Relaxed structures from a DFT study of Rh(CO)2 adsorbed on Rh(111) precovered with 9.9 O per nm²

They can include metastable forms and reference structures, such as a clean host or a free molecule. Learned potentials proposed many of the starting structures, and made any amorphous part.

A slab (C2O12Rh65), relaxed in rev-vdW-DF2 with the first 32 atoms held:
79
Lattice="10.7803 0 0 -5.3901 9.336 0 0 0 25" pbc="T T F"
Rh 0 1.556 6
Rh 2.695 1.556 6
Rh 5.39 1.556 6
Rh 8.085 1.556 6
Rh -1.347 3.89 6
Rh 1.347 3.89 6
Rh 4.043 3.89 6
Rh 6.738 3.89 6
Rh -2.695 6.224 6
Rh 0 6.224 6
Rh 2.695 6.224 6
Rh 5.39 6.224 6
Rh -4.043 8.558 6
Rh -1.348 8.558 6
Rh 1.348 8.558 6
Rh 4.043 8.558 6
Rh 1.347 0.778 8.2
Rh 4.043 0.778 8.2
Rh 6.738 0.778 8.2
Rh 9.433 0.778 8.2
Rh 0 3.112 8.2
Rh 2.695 3.112 8.2
Rh 5.39 3.112 8.2
Rh 8.085 3.112 8.2
Rh -1.347 5.446 8.2
Rh 1.347 5.446 8.2
Rh 4.043 5.446 8.2
Rh 6.738 5.446 8.2
Rh -2.695 7.78 8.2
Rh 0 7.78 8.2
Rh 2.695 7.78 8.2
Rh 5.39 7.78 8.2
Rh -1.347 2.337 10.328
Rh 4.042 2.337 10.338
Rh 1.348 7.003 10.338
Rh 6.736 7.003 10.321
Rh 5.401 0.006 10.386
Rh 1.347 2.327 10.382
Rh 6.736 2.335 10.421
Rh 0 4.662 10.383
Rh 2.705 4.673 10.384
Rh 5.386 4.672 10.416
Rh 8.08 4.666 10.357
Rh -1.35 6.994 10.382
Rh 4.046 6.994 10.412
Rh -2.699 9.33 10.383
Rh 2.696 9.333 10.422
Rh 5.386 9.331 10.355
Rh -2.687 6.238 12.542
Rh -4.031 8.567 12.54
Rh 2.611 1.518 12.632
Rh 0.005 1.567 12.565
Rh 1.257 3.842 12.61
Rh -1.339 3.899 12.563
Rh -0.077 6.174 12.631
Rh 5.361 6.214 12.597
Rh -1.425 8.518 12.593
Rh 5.37 1.525 12.711
Rh 8.077 1.556 12.695
Rh 4.006 3.909 12.686
Rh 6.743 3.885 12.707
Rh 2.68 6.188 12.687
Rh 1.312 8.568 12.706
Rh 4.033 8.577 12.704
O 2.595 3.075 13.847
O -0.106 7.742 13.846
O 3.95 0.704 13.853
O 9.525 0.853 13.87
O 5.36 3.108 13.891
O 8.196 3.161 13.867
O 1.259 5.376 13.853
O 6.807 5.586 13.947
O 2.674 7.76 13.889
O 5.546 7.778 13.947
Rh -3.598 7.262 15.117
C -2.135 6.599 16.041
C -3.441 8.858 16.043
O 2.044 0.527 16.587
O -1.215 6.179 16.582

A slab (C2O12Rh65), relaxed in rev-vdW-DF2 with the first 32 atoms held:
79
Lattice="10.7803 0 0 -5.3901 9.336 0 0 0 25" pbc="T T F"
Rh 0 1.556 6
Rh 2.695 1.556 6
Rh 5.39 1.556 6
Rh 8.085 1.556 6
Rh -1.347 3.89 6
Rh 1.347 3.89 6
Rh 4.043 3.89 6
Rh 6.738 3.89 6
Rh -2.695 6.224 6
Rh 0 6.224 6
Rh 2.695 6.224 6
Rh 5.39 6.224 6
Rh -4.043 8.558 6
Rh -1.348 8.558 6
Rh 1.348 8.558 6
Rh 4.043 8.558 6
Rh 1.347 0.778 8.2
Rh 4.043 0.778 8.2
Rh 6.738 0.778 8.2
Rh 9.433 0.778 8.2
Rh 0 3.112 8.2
Rh 2.695 3.112 8.2
Rh 5.39 3.112 8.2
Rh 8.085 3.112 8.2
Rh -1.347 5.446 8.2
Rh 1.347 5.446 8.2
Rh 4.043 5.446 8.2
Rh 6.738 5.446 8.2
Rh -2.695 7.78 8.2
Rh 0 7.78 8.2
Rh 2.695 7.78 8.2
Rh 5.39 7.78 8.2
Rh -1.348 2.336 10.323
Rh 4.044 2.338 10.333
Rh 1.348 7.004 10.338
Rh 6.735 7.003 10.328
Rh 5.406 0.008 10.376
Rh 8.084 -0.001 10.412
Rh 1.356 2.324 10.389
Rh 6.735 2.33 10.405
Rh -0.003 4.666 10.382
Rh 2.715 4.674 10.389
Rh 5.384 4.668 10.421
Rh 8.071 4.664 10.353
Rh -1.35 7.008 10.398
Rh 4.042 6.996 10.416
Rh -2.695 9.335 10.38
Rh 5.384 9.331 10.351
Rh 2.596 1.511 12.621
Rh 5.397 1.516 12.564
Rh -0.003 1.569 12.558
Rh -1.341 3.892 12.561
Rh 1.232 3.856 12.612
Rh -2.697 6.241 12.565
Rh -0.083 6.167 12.636
Rh -1.447 8.509 12.608
Rh -4.029 8.57 12.56
Rh 8.075 1.555 12.665
Rh 3.984 3.902 12.673
Rh 2.678 6.193 12.698
Rh 5.376 6.21 12.676
Rh 1.324 8.574 12.674
Rh 6.746 3.908 12.754
Rh 4.048 8.566 12.753
O 2.573 3.073 13.829
O -0.112 7.746 13.831
O 3.978 0.743 13.919
O 9.512 0.874 13.87
O 8.199 3.151 13.872
O 1.25 5.377 13.864
O 6.825 5.532 13.877
O 2.646 7.76 13.9
O 5.513 7.812 13.863
O 5.317 3.035 13.968
Rh 5.284 1.489 15.357
C -0.148 9.325 16.442
C 6.547 2.242 16.477
O -0.156 8.391 17.108
O 7.346 2.699 17.162

A slab (C2O12Rh65), relaxed in rev-vdW-DF2 with the first 32 atoms held:
79
Lattice="10.7803 0 0 -5.3901 9.336 0 0 0 25" pbc="T T F"
Rh 0 1.556 6
Rh 2.695 1.556 6
Rh 5.39 1.556 6
Rh 8.085 1.556 6
Rh -1.347 3.89 6
Rh 1.347 3.89 6
Rh 4.043 3.89 6
Rh 6.738 3.89 6
Rh -2.695 6.224 6
Rh 0 6.224 6
Rh 2.695 6.224 6
Rh 5.39 6.224 6
Rh -4.043 8.558 6
Rh -1.348 8.558 6
Rh 1.348 8.558 6
Rh 4.043 8.558 6
Rh 1.347 0.778 8.2
Rh 4.043 0.778 8.2
Rh 6.738 0.778 8.2
Rh 9.433 0.778 8.2
Rh 0 3.112 8.2
Rh 2.695 3.112 8.2
Rh 5.39 3.112 8.2
Rh 8.085 3.112 8.2
Rh -1.347 5.446 8.2
Rh 1.347 5.446 8.2
Rh 4.043 5.446 8.2
Rh 6.738 5.446 8.2
Rh -2.695 7.78 8.2
Rh 0 7.78 8.2
Rh 2.695 7.78 8.2
Rh 5.39 7.78 8.2
Rh -1.349 2.336 10.326
Rh 4.047 2.338 10.332
Rh 8.079 4.664 10.349
Rh -4.044 7.004 10.326
Rh 1.35 7.005 10.341
Rh 5.407 0.007 10.385
Rh 1.351 2.329 10.366
Rh 6.731 2.324 10.425
Rh 0.01 4.661 10.391
Rh 2.71 4.678 10.386
Rh 5.378 4.666 10.427
Rh -1.345 7.006 10.391
Rh 4.042 6.997 10.415
Rh -2.692 9.335 10.369
Rh 2.692 9.334 10.418
Rh 5.381 9.33 10.35
Rh 2.605 1.507 12.501
Rh 0.008 1.574 12.561
Rh 1.254 3.836 12.604
Rh -1.337 3.898 12.558
Rh -2.691 6.239 12.561
Rh -0.083 6.178 12.64
Rh -1.445 8.51 12.604
Rh -4.028 8.566 12.561
Rh 5.385 1.534 12.682
Rh 8.081 1.555 12.676
Rh 4.024 3.907 12.679
Rh 2.684 6.186 12.691
Rh 5.38 6.229 12.678
Rh 1.31 8.58 12.687
Rh 6.76 3.911 12.764
Rh 4.053 8.573 12.752
O 1.258 5.357 13.845
O -0.118 7.753 13.837
O 3.918 0.737 13.928
O 9.522 0.876 13.874
O 2.599 3.028 13.924
O 5.354 3.093 13.889
O 8.215 3.151 13.872
O 6.829 5.546 13.876
O 2.651 7.759 13.893
O 5.516 7.818 13.871
Rh 2.487 1.442 15.261
C 1.128 2.174 16.282
C -2.958 9.238 16.286
O 0.264 2.627 16.885
O -3.005 8.265 16.893

A slab (C2O12Rh65), relaxed in rev-vdW-DF2 with the first 32 atoms held:
79
Lattice="10.7803 0 0 -5.3901 9.336 0 0 0 25" pbc="T T F"
Rh 0 1.556 6
Rh 2.695 1.556 6
Rh 5.39 1.556 6
Rh 8.085 1.556 6
Rh -1.347 3.89 6
Rh 1.347 3.89 6
Rh 4.043 3.89 6
Rh 6.738 3.89 6
Rh -2.695 6.224 6
Rh 0 6.224 6
Rh 2.695 6.224 6
Rh 5.39 6.224 6
Rh -4.043 8.558 6
Rh -1.348 8.558 6
Rh 1.348 8.558 6
Rh 4.043 8.558 6
Rh 1.347 0.778 8.2
Rh 4.043 0.778 8.2
Rh 6.738 0.778 8.2
Rh 9.433 0.778 8.2
Rh 0 3.112 8.2
Rh 2.695 3.112 8.2
Rh 5.39 3.112 8.2
Rh 8.085 3.112 8.2
Rh -1.347 5.446 8.2
Rh 1.347 5.446 8.2
Rh 4.043 5.446 8.2
Rh 6.738 5.446 8.2
Rh -2.695 7.78 8.2
Rh 0 7.78 8.2
Rh 2.695 7.78 8.2
Rh 5.39 7.78 8.2
Rh -1.342 2.341 10.344
Rh 4.042 2.331 10.334
Rh 5.375 4.664 10.35
Rh 5.383 9.334 10.346
Rh 2.705 0.003 10.387
Rh 1.343 2.318 10.414
Rh 6.735 2.334 10.379
Rh 0.005 4.662 10.395
Rh 2.71 4.673 10.388
Rh 8.074 4.657 10.386
Rh -4.032 7.011 10.366
Rh -1.348 7.008 10.413
Rh 1.342 6.997 10.364
Rh 4.043 6.994 10.382
Rh 0.019 9.335 10.385
Rh 2.697 9.333 10.389
Rh 5.384 6.212 12.543
Rh -4.043 8.594 12.53
Rh 5.454 1.528 12.554
Rh 2.669 1.553 12.625
Rh 8.082 1.592 12.553
Rh -1.34 3.831 12.647
Rh 1.331 3.866 12.61
Rh 6.744 3.913 12.641
Rh -1.405 8.548 12.63
Rh 4.11 8.552 12.616
Rh -0.039 1.555 12.705
Rh 4.033 3.907 12.689
Rh -0.001 6.222 12.736
Rh 2.774 6.247 12.678
Rh -2.751 6.29 12.661
Rh 1.43 8.613 12.673
O -1.425 5.402 13.85
O 1.401 5.401 13.845
O -0.008 7.867 13.839
O 4.021 0.773 13.938
O 9.307 2.303 13.93
O 2.634 3.082 13.853
O 6.649 5.513 13.861
O 2.798 7.83 13.903
O -5.275 9.263 13.9
O 5.425 3.052 13.967
Rh 5.372 1.508 15.348
C 5.309 0.02 16.448
C 6.658 2.254 16.445
O 7.477 2.716 17.102
O -0.105 8.43 17.125

A slab (C2O12Rh65), relaxed in rev-vdW-DF2 with the first 32 atoms held:
79
Lattice="10.7803 0 0 -5.3901 9.336 0 0 0 25" pbc="T T F"
Rh 0 1.556 6
Rh 2.695 1.556 6
Rh 5.39 1.556 6
Rh 8.085 1.556 6
Rh -1.347 3.89 6
Rh 1.347 3.89 6
Rh 4.043 3.89 6
Rh 6.738 3.89 6
Rh -2.695 6.224 6
Rh 0 6.224 6
Rh 2.695 6.224 6
Rh 5.39 6.224 6
Rh -4.043 8.558 6
Rh -1.348 8.558 6
Rh 1.348 8.558 6
Rh 4.043 8.558 6
Rh 1.347 0.778 8.2
Rh 4.043 0.778 8.2
Rh 6.738 0.778 8.2
Rh 9.433 0.778 8.2
Rh 0 3.112 8.2
Rh 2.695 3.112 8.2
Rh 5.39 3.112 8.2
Rh 8.085 3.112 8.2
Rh -1.347 5.446 8.2
Rh 1.347 5.446 8.2
Rh 4.043 5.446 8.2
Rh 6.738 5.446 8.2
Rh -2.695 7.78 8.2
Rh 0 7.78 8.2
Rh 2.695 7.78 8.2
Rh 5.39 7.78 8.2
Rh -2.692 4.672 10.333
Rh -4.042 7.005 10.324
Rh 1.351 2.33 10.371
Rh 4.057 2.333 10.363
Rh 6.734 2.34 10.424
Rh 9.429 2.332 10.351
Rh 0.003 4.663 10.383
Rh 2.7 4.682 10.362
Rh 5.388 4.673 10.398
Rh -1.351 6.995 10.388
Rh 1.346 7.01 10.361
Rh 4.047 6.997 10.411
Rh -2.699 9.331 10.387
Rh 0.003 9.329 10.362
Rh 2.7 9.331 10.423
Rh 5.387 9.333 10.351
Rh 0.021 1.574 12.549
Rh -4.037 8.564 12.539
Rh 2.611 1.54 12.611
Rh 1.286 3.834 12.615
Rh -1.351 3.905 12.56
Rh 4.05 3.895 12.602
Rh 6.68 3.88 12.646
Rh -2.709 6.217 12.551
Rh -0.097 6.16 12.638
Rh 5.344 6.172 12.588
Rh -1.445 8.511 12.625
Rh 5.332 1.566 12.659
Rh 2.674 6.172 12.654
Rh 4.046 8.572 12.727
Rh 8.091 1.58 12.789
Rh 1.295 8.523 12.885
O 3.927 0.747 13.838
O 2.719 3.124 13.828
O 1.264 5.366 13.844
O 6.643 0.866 13.934
O 9.592 0.856 13.884
O 8.131 3.247 13.858
O -0.19 7.675 13.9
O 2.747 7.668 13.914
O 5.555 7.744 13.937
O 6.771 5.531 13.951
Rh -3.622 7.198 15.126
C -3.427 8.794 16.047
C -2.191 6.492 16.067
O 2.082 0.46 16.591
O -1.291 6.046 16.62

A slab (O10Rh64), relaxed in rev-vdW-DF2 with the first 32 atoms held:
74
Lattice="10.7803 0 0 -5.3901 9.336 0 0 0 25" pbc="T T F"
Rh 0 1.556 6
Rh 2.695 1.556 6
Rh 5.39 1.556 6
Rh 8.085 1.556 6
Rh -1.347 3.89 6
Rh 1.347 3.89 6
Rh 4.043 3.89 6
Rh 6.738 3.89 6
Rh -2.695 6.224 6
Rh 0 6.224 6
Rh 2.695 6.224 6
Rh 5.39 6.224 6
Rh -4.043 8.558 6
Rh -1.348 8.558 6
Rh 1.348 8.558 6
Rh 4.043 8.558 6
Rh 1.347 0.778 8.2
Rh 4.043 0.778 8.2
Rh 6.738 0.778 8.2
Rh 9.433 0.778 8.2
Rh 0 3.112 8.2
Rh 2.695 3.112 8.2
Rh 5.39 3.112 8.2
Rh 8.085 3.112 8.2
Rh -1.347 5.446 8.2
Rh 1.347 5.446 8.2
Rh 4.043 5.446 8.2
Rh 6.738 5.446 8.2
Rh -2.695 7.78 8.2
Rh 0 7.78 8.2
Rh 2.695 7.78 8.2
Rh 5.39 7.78 8.2
Rh 4.043 2.335 10.338
Rh 9.431 2.334 10.326
Rh 1.348 7.003 10.339
Rh 6.736 7.002 10.326
Rh 5.402 0.005 10.383
Rh 1.347 2.327 10.377
Rh 6.735 2.326 10.409
Rh 0 4.662 10.378
Rh 2.706 4.673 10.383
Rh 5.383 4.666 10.413
Rh 8.078 4.663 10.351
Rh -1.348 6.995 10.377
Rh 4.04 6.994 10.41
Rh -2.696 9.33 10.378
Rh 2.688 9.334 10.413
Rh 5.383 9.331 10.351
Rh 2.603 1.504 12.629
Rh 0 1.568 12.56
Rh 1.252 3.838 12.603
Rh -1.34 3.893 12.557
Rh -2.695 6.237 12.56
Rh -0.092 6.173 12.629
Rh -1.443 8.506 12.603
Rh -4.036 8.561 12.557
Rh 5.37 1.521 12.69
Rh 8.071 1.552 12.667
Rh 4.004 3.902 12.687
Rh 6.738 3.897 12.742
Rh 2.675 6.189 12.691
Rh 5.376 6.22 12.667
Rh 1.309 8.57 12.688
Rh 4.042 8.565 12.742
O 3.944 0.701 13.844
O 2.583 3.068 13.838
O 1.248 5.369 13.845
O -0.111 7.737 13.838
O 9.514 0.867 13.864
O 5.345 3.089 13.892
O 8.2 3.145 13.859
O 6.818 5.535 13.864
O 2.65 7.757 13.893
O 5.505 7.814 13.859
